Relaxed structures from a DFT study of an O vacancy in amorphous In-Ga-Zn oxide (In:Ga:Zn = 3:2:1)

They can include metastable forms and reference structures, such as a clean host or a free molecule. Learned potentials proposed many of the starting structures, and made any amorphous part.

A periodic cell (Ga24In36O101Zn12, charge +2), relaxed in HSE06:
173
Lattice="13.0706 0 0 0 13.0706 0 0 0 13.0706" pbc="T T T"
In 2.428 12.849 0.013
Ga 10.918 2.127 0.145
O 12.157 9.172 0.21
O 10.39 12.04 0.409
Ga 5.604 11.335 0.499
In 12.326 11.283 0.632
Zn 7.968 2.306 0.651
O 8.869 9.302 0.704
O 7.287 12.042 0.67
O 10.337 3.735 0.845
O 6.089 1.861 0.88
O 0.615 3.178 0.952
Ga 7.875 5.8 1.028
O 3.196 1.471 1.086
O 4.466 4.176 1.117
Zn 4.595 6.082 1.138
Zn 0.663 8.196 1.06
In 10.55 8.034 1.239
O 4.039 11.99 1.192
O 5.895 9.729 1.37
O 1.028 12.183 1.402
O 6.527 6.91 1.495
O 11.529 1.246 1.626
O 7.695 4.074 1.578
Ga 0.038 5.29 1.599
In 2.585 3.495 1.73
O 9.63 6.101 1.665
In 3.823 9.407 2.032
O 12.395 7.071 2.205
O 1.718 9.27 2.246
O 8.517 1.21 2.317
O 1.76 5.404 2.263
Ga 7.34 12.901 2.303
Ga 4.238 0.547 2.355
In 7.846 9.752 2.388
In 10.229 12.831 2.355
In 5.956 3.499 2.479
Ga 10.251 4.508 2.577
O 4.114 7.36 2.557
O 11.625 11.207 2.721
In 12.817 2.346 2.772
O 12.127 4.372 2.902
O 8.482 11.614 3.159
Ga 1.351 12.363 3.194
O 5.765 12.801 3.174
O 4.611 2.151 3.296
O 9.855 8.646 3.255
Zn 2.64 6.558 3.534
O 1.622 2.961 3.614
O 3.009 0.007 3.733
In 6.012 7.02 3.665
O 5.158 5.011 3.779
O 0.193 0.615 3.934
O 6.947 8.903 3.912
Ga 11.09 9.9 3.888
Ga 1.194 9.454 4.01
O 3.978 10.133 3.96
Zn 8.901 2.052 4.099
Ga 12.236 7.021 4.093
O 9.876 3.677 4.16
O 7.814 6.096 4.235
O 12.521 8.835 4.345
O 10.123 0.4 4.398
O 1.02 11.174 4.513
Ga 9.105 7.338 4.574
O 7.059 2.759 4.652
O 10.664 6.325 4.709
Zn 2.221 1.531 4.751
Zn 0.971 4.358 4.818
In 4.905 11.726 4.805
Ga 5.444 1.937 4.912
O 2.166 8.125 4.875
O 0.318 6.137 5.157
In 12.044 12.572 5.228
O 2.737 5.444 5.334
Ga 4.382 4.641 5.406
O 10.681 10.879 5.385
In 8.938 11.995 5.353
Zn 7.51 4.618 5.566
O 5.44 7.746 5.612
Zn 3.828 8.911 5.612
O 3.97 2.84 5.747
O 7.008 11.467 5.798
O 5.156 0.439 5.937
O 12.72 3.447 5.985
In 10.88 4.577 5.98
O 8.666 8.419 5.966
In 6.787 9.365 5.985
Ga 1.766 6.843 6.242
O 1.607 1.135 6.601
O 5.733 4.971 6.599
O 4.663 10.451 6.574
O 11.575 0.942 6.716
O 8.976 4.74 6.817
O 12.822 11.495 6.873
O 8.74 0.222 7.086
Ga 13.05 2.018 7.104
O 3.425 7.492 7.279
In 6.703 0.055 7.387
In 3.818 1.708 7.478
In 5.419 6.789 7.471
O 11.127 8.056 7.485
In 1.56 12.134 7.465
In 11.649 10.016 7.603
O 0.909 7.17 7.811
Ga 10.244 0.936 7.956
In 9.117 8.323 7.974
O 6.887 8.586 8.027
O 9.619 10.376 8.049
O 5.828 1.915 8.106
O 11.353 4.957 8.15
O 3.454 12.809 8.232
Ga 4.293 10.996 8.31
Zn 12.177 6.749 8.409
O 2.386 10.364 8.397
O 5.917 11.926 8.836
O 12.797 1.994 8.923
In 9.21 4.846 8.894
In 2.365 8.142 8.906
O 9.765 2.405 8.966
O 2.927 2.529 9.148
O 0.994 12.664 9.404
O 5.441 6.866 9.533
Ga 6.296 2.901 9.58
O 7.281 4.434 9.553
O 8.913 6.998 9.566
O 12.474 9.853 9.57
O 10.6 13.006 9.591
In 11.871 3.594 9.738
Ga 6.133 8.595 9.713
O 4.635 9.661 9.672
Zn 9.471 11.246 9.677
In 2.727 0.635 10.135
O 12.38 7.109 10.34
In 1.077 10.743 10.345
In 2.942 4.196 10.372
O 2.571 6.259 10.444
In 12.514 0.389 10.552
In 9.097 1.208 10.602
O 7.066 1.57 10.579
O 10.261 4.406 10.697
In 6.153 12.765 10.737
O 5.076 3.772 10.825
O 0.654 4.083 10.758
O 2.329 8.923 10.815
O 8.268 12.196 10.902
In 6.24 5.607 10.992
O 9.634 9.641 11.009
In 11.588 8.822 11.165
Ga 8.732 7.775 11.264
O 7.004 8.49 11.339
O 4.402 0.773 11.382
Ga 3.899 10.172 11.356
O 2.724 11.602 11.382
In 0.602 6.072 11.466
O 1.369 1.046 11.722
O 12.04 2.14 11.739
O 12.805 11.694 11.73
O 5.502 11.094 11.784
Ga 3.141 7.476 11.932
Ga 0.859 2.793 12.2
O 7.97 5.972 12.222
O 2.691 3.432 12.284
O 4.804 6.612 12.315
O 10.256 7.38 12.275
In 10.374 5.292 12.49
O 9.3 1.631 12.551
In 4.603 2.483 12.626
In 8.877 11.028 12.557
O 3.932 9.027 12.854
O 12.395 5.498 13.007
O 1.675 7.074 12.952
Zn 5.968 8.243 13.046

A periodic cell (Ga24In36O101Zn12, charge +2), relaxed in r2SCAN:
173
Lattice="13.0706 0 0 0 13.0706 0 0 0 13.0706" pbc="T T T"
Ga 10.961 2.07 0.138
O 12.085 9.264 0.244
O 7.005 12.302 0.158
Ga 5.503 11.239 0.436
O 10.389 12.063 0.365
O 8.748 9.209 0.733
In 12.304 11.368 0.723
Zn 8.22 2.567 0.767
O 6.313 1.863 0.854
O 0.554 3.093 0.886
O 10.241 3.664 0.869
O 3.251 1.344 1.008
O 4.502 4.056 1.118
Ga 7.821 5.862 1.117
Zn 4.439 5.979 1.053
Zn 0.599 8.292 1.077
O 3.838 11.718 1.134
In 10.498 8.076 1.236
O 6.331 6.823 1.444
O 5.926 9.699 1.417
Ga 13.056 5.285 1.536
In 2.545 3.432 1.585
O 0.949 12.277 1.591
O 11.448 1.202 1.675
O 9.594 6.132 1.747
Ga 7.154 0.112 1.823
O 7.788 4.18 1.862
In 3.728 9.519 1.986
O 1.741 5.368 2.096
O 12.338 7.089 2.12
O 8.494 1.292 2.332
O 1.637 9.371 2.287
Ga 4.098 0.373 2.373
O 3.92 7.353 2.43
O 8.272 11.665 2.407
In 10.048 12.79 2.387
In 5.993 3.368 2.458
Ga 10.181 4.452 2.605
In 7.808 9.693 2.567
In 12.814 2.312 2.744
O 11.651 11.37 2.815
O 12.084 4.363 2.854
O 5.715 12.604 2.853
O 4.758 1.947 3.296
O 9.974 8.836 3.287
Zn 2.404 6.595 3.432
Ga 1.243 12.384 3.389
O 1.663 2.929 3.53
In 5.694 7.046 3.566
O 5.292 4.981 3.656
O 7.577 7.921 3.69
O 2.922 0.025 3.773
O 4.378 9.946 3.94
Ga 12.172 7.021 3.988
Ga 11.227 10.024 3.953
O 0.108 0.677 4.064
Ga 1.198 9.461 4.087
Zn 8.847 1.894 4.235
O 9.868 3.559 4.182
O 12.544 8.811 4.358
O 9.784 0.145 4.539
O 10.575 6.321 4.628
Ga 9.217 7.591 4.55
Zn 1 4.351 4.687
O 1.122 11.146 4.735
In 5.478 11.515 4.706
Zn 2.325 1.599 4.801
O 7.074 2.646 4.822
O 0.5 6.207 4.763
O 2.244 8.156 4.843
Ga 5.499 1.697 4.957
O 7.436 10.663 5.092
Ga 4.398 4.527 5.173
O 2.805 5.425 5.223
In 11.77 12.819 5.271
O 10.83 10.846 5.509
O 3.988 2.714 5.596
O 5.375 7.567 5.6
Zn 3.871 8.912 5.659
O 5.779 0.171 5.892
O 12.806 3.623 5.957
In 10.814 4.443 5.953
Zn 7.324 4.059 6.134
Ga 1.782 6.81 6.146
In 8.988 11.682 6.078
O 8.653 8.049 6.193
In 6.777 8.972 6.218
O 5.655 4.883 6.45
O 11.386 1.432 6.546
O 4.995 10.328 6.553
O 1.686 1.347 6.656
O 8.926 4.589 6.854
Ga 0.015 2.132 7.032
O 12.642 12.076 7.014
O 8.754 0.337 7.292
O 3.21 7.687 7.275
In 1.566 12.118 7.377
In 3.558 2.682 7.621
In 4.684 6.255 7.632
O 11.251 8.31 7.638
O 0.802 6.745 7.657
In 11.98 10.221 7.698
In 6.76 0.627 7.802
O 9.714 10.673 7.917
Ga 10.347 1.114 8.004
O 5.665 2.377 8.003
O 11.284 4.997 8.077
In 9.258 8.569 8.138
O 1.113 9.994 8.239
Ga 4.795 11.062 8.226
O 3.464 12.338 8.184
O 3.465 4.671 8.277
Zn 12.078 6.741 8.32
O 7.187 9.105 8.277
O 12.791 2.023 8.841
In 9.215 4.957 8.925
In 1.863 8.017 8.917
O 6.168 12.072 8.887
O 9.85 2.555 9.052
O 5.505 6.867 9.396
O 1.084 12.627 9.377
O 2.867 2.309 9.454
O 4.61 9.684 9.496
O 10.759 0.073 9.577
Ga 6.274 3.016 9.646
O 7.309 4.521 9.626
O 9.006 7.061 9.581
Ga 6.117 8.583 9.64
In 11.854 3.603 9.706
Zn 9.853 11.287 9.751
O 11.906 10.433 9.904
O 7.19 1.426 9.983
In 2.967 0.378 10.093
O 12.699 7.487 10.167
In 2.946 4.288 10.292
In 0.944 10.739 10.342
In 12.694 0.473 10.512
O 2.443 6.399 10.462
In 9.188 1.201 10.59
O 0.642 4.134 10.706
O 10.39 4.64 10.662
O 2.28 9.044 10.732
O 8.495 12.204 10.912
In 6.39 12.657 10.942
O 5.157 3.775 10.956
In 6.23 5.726 11.033
O 9.467 9.59 11.015
In 11.498 8.855 11.212
Ga 3.873 10.142 11.217
O 4.67 0.734 11.347
Ga 8.708 7.804 11.282
O 6.87 8.178 11.33
O 2.788 11.63 11.299
In 0.489 6.11 11.443
O 1.484 1.111 11.645
O 12.052 2.159 11.713
O 5.535 10.857 11.707
Ga 3.026 7.532 11.914
O 0.127 11.883 11.984
Ga 0.909 2.824 12.115
O 2.697 3.536 12.299
O 8.02 5.862 12.326
O 4.66 6.565 12.275
O 10.281 7.376 12.258
O 9.294 1.69 12.526
In 10.243 5.267 12.549
In 4.614 2.413 12.611
In 8.809 11.011 12.661
O 3.891 9.024 12.806
O 1.533 7.185 12.931
O 12.309 5.444 12.958
In 2.172 12.732 13.048
Zn 5.854 8.228 13.059

A periodic cell (Ga24In36O101Zn12, charge +2), relaxed in r2SCAN:
173
Lattice="13.0706 0 0 0 13.0706 0 0 0 13.0706" pbc="T T T"
Zn 5.859 8.233 -0.001
Ga 10.974 2.069 0.129
O 12.103 9.255 0.24
O 7.085 12.28 0.344
O 10.393 12.012 0.429
Ga 5.538 11.268 0.484
O 6.306 2.208 0.584
Zn 8.207 2.489 0.749
O 8.755 9.204 0.705
In 12.336 11.353 0.73
O 10.201 3.638 0.836
O 0.528 3.08 0.875
O 3.288 1.385 1.014
Zn 4.377 6.059 1.036
O 4.391 4.162 1.129
Ga 7.825 5.847 1.134
Zn 0.616 8.286 1.089
In 10.514 8.07 1.226
O 3.868 11.761 1.152
O 5.935 9.696 1.442
O 6.328 6.81 1.45
In 2.493 3.46 1.573
Ga 12.994 5.308 1.562
O 0.977 12.286 1.586
O 11.455 1.212 1.678
O 9.613 6.136 1.708
O 7.881 4.197 1.981
In 3.729 9.538 2.004
O 1.678 5.389 2.114
O 12.337 7.112 2.142
Ga 7.292 12.911 2.092
In 5.968 3.44 2.305
O 1.635 9.39 2.292
Ga 4.148 0.388 2.366
O 8.43 1.244 2.37
In 10.127 12.793 2.419
O 3.916 7.372 2.454
In 7.827 9.598 2.544
Ga 10.078 4.404 2.585
O 8.418 11.54 2.666
In 12.794 2.338 2.763
O 12.013 4.356 2.834
O 11.718 11.361 2.837
O 5.714 12.509 2.912
O 4.961 1.911 3.239
O 9.983 8.811 3.287
Zn 2.388 6.602 3.434
Ga 1.274 12.401 3.384
O 1.654 2.943 3.527
In 5.699 7.011 3.574
O 5.359 4.944 3.679
O 7.594 7.864 3.691
O 2.95 0.072 3.754
Ga 12.17 7.035 4.012
O 4.314 9.955 3.971
Ga 11.217 10.02 3.95
O 0.124 0.683 4.061
Ga 1.202 9.478 4.097
O 9.87 3.541 4.204
Zn 8.856 1.882 4.298
O 12.549 8.825 4.377
O 9.831 0.157 4.541
Ga 9.222 7.579 4.575
Zn 1.004 4.351 4.704
O 10.584 6.331 4.662
O 1.172 11.168 4.742
Zn 2.314 1.609 4.797
O 0.475 6.192 4.795
O 2.218 8.143 4.844
In 5.417 11.491 4.785
Ga 5.545 1.702 4.957
O 7.172 2.515 5.106
Ga 4.409 4.523 5.168
O 2.814 5.429 5.198
O 7.383 10.677 5.188
In 11.8 12.805 5.279
O 4.002 2.705 5.54
O 10.828 10.842 5.508
O 5.37 7.565 5.593
Zn 3.848 8.886 5.668
O 5.687 0.163 5.918
O 12.799 3.618 5.961
In 10.812 4.463 5.952
In 8.989 11.667 6.076
Zn 7.326 4.067 6.221
Ga 1.773 6.797 6.152
O 8.648 8.075 6.2
In 6.756 8.963 6.255
O 5.645 4.887 6.465
O 11.405 1.407 6.559
O 4.949 10.293 6.598
O 1.698 1.371 6.656
O 8.934 4.685 6.861
Ga 0.017 2.135 7.045
O 12.659 12.053 7.014
O 8.757 0.32 7.289
O 3.201 7.683 7.277
In 1.577 12.083 7.381
In 3.527 2.666 7.579
In 4.662 6.245 7.644
O 11.255 8.304 7.649
In 6.76 0.663 7.748
O 0.8 6.74 7.667
In 11.982 10.214 7.715
O 9.727 10.672 7.925
Ga 10.343 1.1 8
O 5.628 2.386 7.995
O 11.29 4.998 8.093
In 9.262 8.575 8.142
O 3.393 4.671 8.206
O 1.123 9.989 8.249
Ga 4.8 11.079 8.246
O 3.459 12.341 8.196
Zn 12.082 6.738 8.333
O 7.194 9.116 8.301
O 12.79 2.02 8.853
In 9.214 4.982 8.933
In 1.855 8.019 8.924
O 6.176 12.11 8.861
O 9.844 2.554 9.028
O 2.837 2.32 9.424
O 5.492 6.883 9.398
O 1.077 12.622 9.376
O 4.643 9.728 9.548
O 10.739 0.073 9.588
Ga 6.246 3.044 9.618
O 7.299 4.537 9.609
O 9.006 7.079 9.595
In 11.839 3.604 9.702
Ga 6.119 8.591 9.653
Zn 9.823 11.308 9.748
O 11.923 10.438 9.909
O 7.184 1.466 9.962
In 2.948 0.397 10.081
In 2.897 4.305 10.23
O 12.713 7.494 10.176
In 0.957 10.744 10.36
In 12.683 0.466 10.51
O 2.438 6.415 10.451
In 9.174 1.238 10.585
O 0.616 4.156 10.697
O 10.354 4.603 10.676
O 2.309 9.063 10.734
O 5.09 3.844 10.866
O 8.455 12.23 10.927
In 6.369 12.71 10.902
In 6.225 5.735 11.031
O 9.475 9.622 11.009
In 11.506 8.865 11.209
O 4.652 0.77 11.314
Ga 8.71 7.839 11.287
O 6.877 8.2 11.341
Ga 3.902 10.189 11.255
O 2.789 11.652 11.319
In 0.495 6.12 11.463
O 1.484 1.121 11.644
O 12.054 2.164 11.7
O 5.565 10.937 11.751
Ga 3.03 7.573 11.891
O 0.112 11.895 11.983
Ga 0.888 2.832 12.099
O 10.277 7.388 12.24
O 2.663 3.57 12.263
O 7.997 5.846 12.341
O 4.665 6.621 12.262
O 9.329 1.591 12.545
In 4.562 2.5 12.53
In 10.222 5.274 12.548
In 8.816 11.024 12.643
O 3.902 9.066 12.825
O 1.56 7.199 12.933
O 12.288 5.474 12.966
In 2.204 12.781 13.06

A periodic cell (Ga24In36O101Zn12, charge +2), relaxed in HSE06:
173
Lattice="13.0706 0 0 0 13.0706 0 0 0 13.0706" pbc="T T T"
In 2.254 12.798 0.013
Ga 10.959 2.069 0.119
O 12.097 9.256 0.231
O 7.124 12.239 0.424
O 6.293 2.307 0.523
Ga 5.555 11.275 0.494
O 10.378 12.015 0.457
Zn 8.192 2.449 0.749
O 8.782 9.228 0.685
In 12.325 11.363 0.71
O 10.184 3.639 0.813
O 0.54 3.042 0.865
O 3.318 1.396 1.021
Zn 4.373 6.076 1.032
Ga 7.826 5.824 1.118
Zn 0.616 8.29 1.072
O 4.34 4.184 1.154
In 10.514 8.068 1.214
O 3.895 11.777 1.161
O 6.335 6.793 1.436
O 5.938 9.69 1.44
In 2.465 3.473 1.57
Ga 12.966 5.334 1.574
O 0.986 12.271 1.551
O 11.43 1.23 1.677
O 9.612 6.129 1.684
O 7.876 4.192 1.989
In 3.75 9.534 2.015
O 1.652 5.399 2.101
O 12.325 7.123 2.144
Ga 7.318 12.846 2.177
In 5.945 3.469 2.266
O 1.668 9.355 2.278
Ga 4.178 0.4 2.379
O 8.415 1.218 2.388
In 10.139 12.795 2.439
O 3.938 7.376 2.469
In 7.842 9.587 2.494
Ga 10.059 4.393 2.564
In 12.789 2.333 2.741
O 11.995 4.337 2.809
O 11.728 11.365 2.81
O 8.451 11.503 2.768
O 5.717 12.492 2.95
O 5.048 1.904 3.229
O 10.015 8.809 3.264
Zn 2.396 6.596 3.432
Ga 1.28 12.419 3.352
O 1.62 2.968 3.521
In 5.737 7.001 3.554
O 7.627 7.864 3.632
O 2.934 0.128 3.724
O 5.396 4.943 3.694
Ga 11.227 10.034 3.928
O 0.113 0.68 4.034
Ga 12.172 7.066 4.017
O 4.274 10.01 3.971
Ga 1.221 9.483 4.072
O 9.839 3.587 4.207
Zn 8.865 1.9 4.308
O 12.563 8.85 4.357
O 9.87 0.184 4.543
Ga 9.229 7.606 4.552
Zn 0.945 4.357 4.71
O 10.592 6.366 4.678
O 1.199 11.173 4.683
Zn 2.315 1.646 4.788
O 0.476 6.21 4.786
In 5.404 11.495 4.817
O 2.214 8.152 4.855
Ga 5.562 1.724 4.966
O 7.207 2.461 5.237
Ga 4.414 4.553 5.172
O 2.807 5.431 5.189
O 7.354 10.728 5.281
In 11.832 12.793 5.279
O 4.033 2.736 5.529
O 5.405 7.616 5.523
O 10.819 10.863 5.473
Zn 3.863 8.874 5.637
O 5.635 0.178 5.923
O 12.722 3.636 5.967
In 10.774 4.513 5.956
Ga 1.783 6.8 6.144
In 9.007 11.673 6.072
O 8.642 8.113 6.165
Zn 7.309 4.078 6.262
In 6.75 8.981 6.268
O 5.638 4.946 6.47
O 11.453 1.329 6.604
O 4.925 10.285 6.61
O 1.716 1.52 6.651
O 8.923 4.719 6.888
O 12.718 11.954 6.96
Ga 0.01 2.172 7.062
O 8.755 0.3 7.298
O 3.229 7.649 7.284
In 1.585 11.96 7.443
In 3.498 2.649 7.564
O 11.256 8.288 7.633
In 6.756 0.682 7.703
In 4.638 6.203 7.715
O 0.813 6.764 7.66
In 11.983 10.181 7.737
O 9.746 10.652 7.917
Ga 10.341 1.078 8.011
O 5.61 2.383 7.994
O 11.278 5.002 8.121
In 9.268 8.56 8.101
O 3.37 4.64 8.214
Ga 4.803 11.076 8.249
O 3.436 12.311 8.22
Zn 12.098 6.736 8.348
O 7.201 9.088 8.3
O 1.141 9.955 8.279
O 6.167 12.137 8.824
O 12.788 2.033 8.871
In 1.882 8.002 8.923
O 9.844 2.527 9.031
In 9.21 4.998 8.953
O 2.858 2.3 9.427
O 5.504 6.875 9.424
O 1.059 12.6 9.389
O 10.726 0.055 9.601
Ga 6.236 3.04 9.609
O 7.291 4.533 9.601
O 9.023 7.099 9.584
O 4.674 9.745 9.573
In 11.822 3.598 9.712
Ga 6.129 8.584 9.659
Zn 9.794 11.296 9.738
O 11.953 10.384 9.898
O 7.173 1.467 9.951
In 2.918 0.389 10.094
In 2.876 4.276 10.227
O 12.697 7.464 10.206
O 2.441 6.397 10.446
In 0.952 10.728 10.391
In 12.665 0.448 10.516
In 9.153 1.23 10.578
O 0.603 4.147 10.713
O 10.33 4.573 10.687
O 2.326 9.053 10.722
In 6.343 12.716 10.849
O 5.082 3.844 10.853
O 8.419 12.234 10.928
In 6.225 5.709 11.042
O 9.499 9.647 11.019
In 11.51 8.852 11.215
O 4.633 0.758 11.31
Ga 8.72 7.876 11.263
O 6.899 8.23 11.342
Ga 3.909 10.201 11.27
O 2.765 11.641 11.346
In 0.505 6.106 11.473
O 1.48 1.089 11.66
O 12.056 2.142 11.704
O 5.559 10.983 11.762
Ga 3.035 7.573 11.877
O 0.038 11.879 11.947
Ga 0.883 2.805 12.095
O 2.661 3.544 12.246
O 10.258 7.39 12.235
O 7.98 5.816 12.333
O 4.669 6.626 12.254
O 9.326 1.585 12.527
In 4.543 2.497 12.508
In 10.219 5.281 12.541
In 8.823 11.05 12.637
O 3.913 9.068 12.818
O 1.565 7.203 12.914
O 12.282 5.482 12.968
Zn 5.86 8.227 13.059

A periodic cell (Ga24In36O101Zn12), relaxed in r2SCAN:
173
Lattice="13.0706 0 0 0 13.0706 0 0 0 13.0706" pbc="T T T"
Ga 10.988 2.096 0.138
O 6.986 12.307 0.119
O 12.101 9.287 0.25
O 10.39 12.083 0.308
Ga 5.458 11.266 0.381
Zn 8.189 2.531 0.727
O 8.733 9.203 0.698
In 12.303 11.4 0.702
O 6.272 1.788 0.917
O 0.688 3.058 0.896
O 10.301 3.665 0.919
O 3.238 1.362 0.991
O 4.529 4.036 1.103
Ga 7.855 5.853 1.138
Zn 4.523 5.98 1.146
Zn 0.602 8.333 1.118
O 3.829 11.779 1.096
In 10.501 8.082 1.248
O 5.889 9.742 1.359
O 6.419 6.878 1.484
O 11.499 1.16 1.622
Ga 0.067 5.337 1.578
O 0.969 12.258 1.557
In 2.622 3.412 1.728
O 7.674 4.129 1.658
O 9.648 6.092 1.702
Ga 7.13 0.118 1.803
O 12.374 7.089 2.141
In 3.782 9.482 2.054
O 1.812 5.37 2.174
O 8.519 1.271 2.281
O 1.673 9.37 2.321
O 8.271 11.678 2.334
Ga 4.083 0.369 2.366
In 10.056 12.784 2.371
In 5.994 3.346 2.542
O 4.043 7.357 2.522
In 7.763 9.729 2.493
In 12.833 2.294 2.721
Ga 10.272 4.498 2.663
O 11.546 11.242 2.759
O 12.176 4.355 2.857
O 5.711 12.637 2.879
O 4.619 1.975 3.341
O 9.877 8.646 3.269
Ga 1.233 12.365 3.368
Zn 2.563 6.562 3.515
O 1.651 2.901 3.594
O 4.971 4.893 3.626
In 5.9 6.833 3.7
O 2.894 0.007 3.754
O 7.261 8.425 3.923
Ga 11.07 9.915 3.931
O 0.02 0.608 3.977
Ga 12.143 7.019 4.027
O 4.25 10.07 3.989
O 9.957 3.468 4.145
Ga 1.17 9.452 4.108
Zn 8.817 1.898 4.181
O 7.773 5.849 4.151
O 12.5 8.817 4.342
O 9.772 0.154 4.524
Ga 8.941 7.257 4.493
O 7.006 2.734 4.591
O 10.592 6.209 4.578
Zn 0.967 4.362 4.705
O 1.083 11.148 4.748
Zn 2.379 1.575 4.846
In 5.447 11.568 4.753
O 0.434 6.202 4.867
O 2.214 8.143 4.879
Ga 5.46 1.78 4.99
O 7.392 10.862 5.245
Ga 4.312 4.437 5.269
O 2.75 5.401 5.318
In 11.75 12.77 5.257
O 10.767 10.814 5.463
Zn 7.473 4.542 5.598
Zn 3.89 8.873 5.639
O 5.345 7.5 5.7
O 3.925 2.649 5.779
O 5.763 0.252 5.909
In 10.823 4.431 5.939
O 12.794 3.58 5.961
O 8.686 8.011 6.145
In 6.818 8.979 6.078
In 9.003 11.716 6.135
Ga 1.738 6.802 6.196
O 5.683 4.818 6.412
O 1.527 1.125 6.549
O 5.008 10.282 6.531
O 11.367 1.39 6.558
O 8.938 4.495 6.828
Ga 13.066 2.074 7.002
O 12.554 12.02 7.021
O 8.749 0.355 7.349
O 3.193 7.64 7.316
In 1.512 12.058 7.27
In 4.73 6.23 7.567
O 0.807 6.723 7.741
O 11.232 8.284 7.691
In 11.942 10.186 7.724
In 6.747 0.641 7.801
In 3.581 2.464 7.921
O 9.712 10.649 7.941
Ga 10.332 1.135 8.014
O 5.732 2.405 8.062
O 11.303 4.993 8.08
In 9.213 8.527 8.091
O 3.403 12.169 8.1
O 7.154 9.062 8.218
O 1.066 9.974 8.226
Ga 4.8 10.996 8.197
O 3.552 4.54 8.404
Zn 12.077 6.734 8.365
O 12.891 2.086 8.839
In 9.245 4.931 8.887
In 1.875 8.06 8.935
O 6.112 12.091 8.878
O 9.904 2.574 9.093
O 1.07 12.663 9.294
O 5.49 6.804 9.39
O 4.602 9.63 9.484
O 10.788 0.087 9.578
O 9.003 7.046 9.578
Ga 6.114 8.529 9.595
Ga 6.356 3.045 9.671
In 11.903 3.641 9.705
O 7.404 4.523 9.733
Zn 9.871 11.273 9.765
In 2.991 0.483 9.889
O 11.907 10.461 9.941
O 7.225 1.432 10.031
O 12.707 7.509 10.195
In 0.954 10.81 10.304
In 3.082 4.505 10.399
In 12.73 0.534 10.474
O 2.468 6.511 10.509
In 9.216 1.175 10.595
O 0.715 4.188 10.689
O 10.463 4.708 10.669
O 2.234 9.116 10.755
O 8.495 12.194 10.891
In 6.372 12.685 10.923
O 5.212 3.8 10.977
O 9.462 9.568 11.03
In 6.286 5.761 11.065
In 11.501 8.872 11.228
Ga 3.851 10.179 11.171
O 2.825 11.722 11.192
O 4.659 0.821 11.267
Ga 8.726 7.759 11.3
O 6.863 8.15 11.303
O 1.567 1.2 11.499
In 0.488 6.146 11.468
O 12.11 2.202 11.726
O 5.515 10.886 11.657
Ga 3.036 7.585 11.988
O 0.175 11.975 11.978
Ga 0.971 2.876 12.109
O 2.767 3.562 12.219
O 8.075 5.946 12.329
O 4.665 6.561 12.332
O 10.339 7.372 12.275
O 9.326 1.743 12.504
In 4.636 2.418 12.634
In 10.295 5.255 12.585
In 8.797 11.015 12.65
O 3.893 9.069 12.791
O 12.382 5.391 12.991
O 1.534 7.201 12.977
In 2.174 12.779 12.967
Zn 5.87 8.229 13.062
